Relaxed crystal structures

CuGaCl4 (P-43n), relaxed in HSE06:
{"group": "P-43n", "cell": {"a": 10.806}, "sites": [["Cu", "6d", 0.25, 0, 0.5], ["Ga", "6c", 0.25, 0.5, 0], ["Cl", "24i", 0.1245, 0.1368, 0.386]]}

CuGaCl4 (I-4), relaxed in HSE06:
{"group": "I-4", "cell": {"a": 5.805, "c": 10.049}, "sites": [["Cu", "2a", 0, 0, 0], ["Ga", "2c", 0, 0.5, 0.25], ["Cl", "8g", 0.2104, 0.2689, 0.1269]]}

Cu2Al4S7 (C2), relaxed in HSE06:
{"group": "C2", "cell": {"a": 11.729, "b": 5.351, "c": 8.323, "beta": 98.84}, "sites": [["Cu", "4c", 0.1428, 0, 0.4206], ["Al", "4c", 0.2122, 0.4989, 0.1442], ["Al", "4c", 0.9327, 0.4918, 0.2869], ["S", "4c", 0.0706, 0.2595, 0.2062], ["S", "4c", 0.2897, 0.7454, 0.3515], ["S", "4c", 0.8556, 0.7472, 0.0749], ["S", "2b", 0, 0.7411, 0.5]]}

Li5CuS3 (I-4m2), relaxed in HSE06:
{"group": "I-4m2", "cell": {"a": 3.988, "c": 16.861}, "sites": [["Cu", "2a", 0, 0, 0], ["Li", "2b", 0, 0, 0.5], ["Li", "4e", 0, 0, 0.1652], ["Li", "4e", 0, 0, 0.3336], ["S", "4f", 0, 0.5, 0.0819], ["S", "2d", 0, 0.5, 0.75]]}

Li5CuS3 (C2/c), relaxed in HSE06:
{"group": "C2/c", "cell": {"a": 12.6, "b": 5.638, "c": 7.974, "beta": 108.45}, "sites": [["Cu", "4e", 0, 0.2594, 0.25], ["Li", "4e", 0, 0.7529, 0.25], ["Li", "8f", 0.1646, 0.2509, 0.0848], ["Li", "8f", 0.1649, 0.7501, 0.08], ["S", "4a", 0, 0, 0], ["S", "8f", 0.1659, 0.4992, 0.333]]}

Li3CuS2 (P42/mcm), relaxed in HSE06:
{"group": "P4_2/mcm", "cell": {"a": 5.696, "c": 5.981}, "sites": [["Cu", "2a", 0, 0, 0], ["Li", "2d", 0.5, 0.5, 0.25], ["Li", "4e", 0, 0.5, 0.25], ["S", "4i", 0.2678, 0.2678, 0]]}
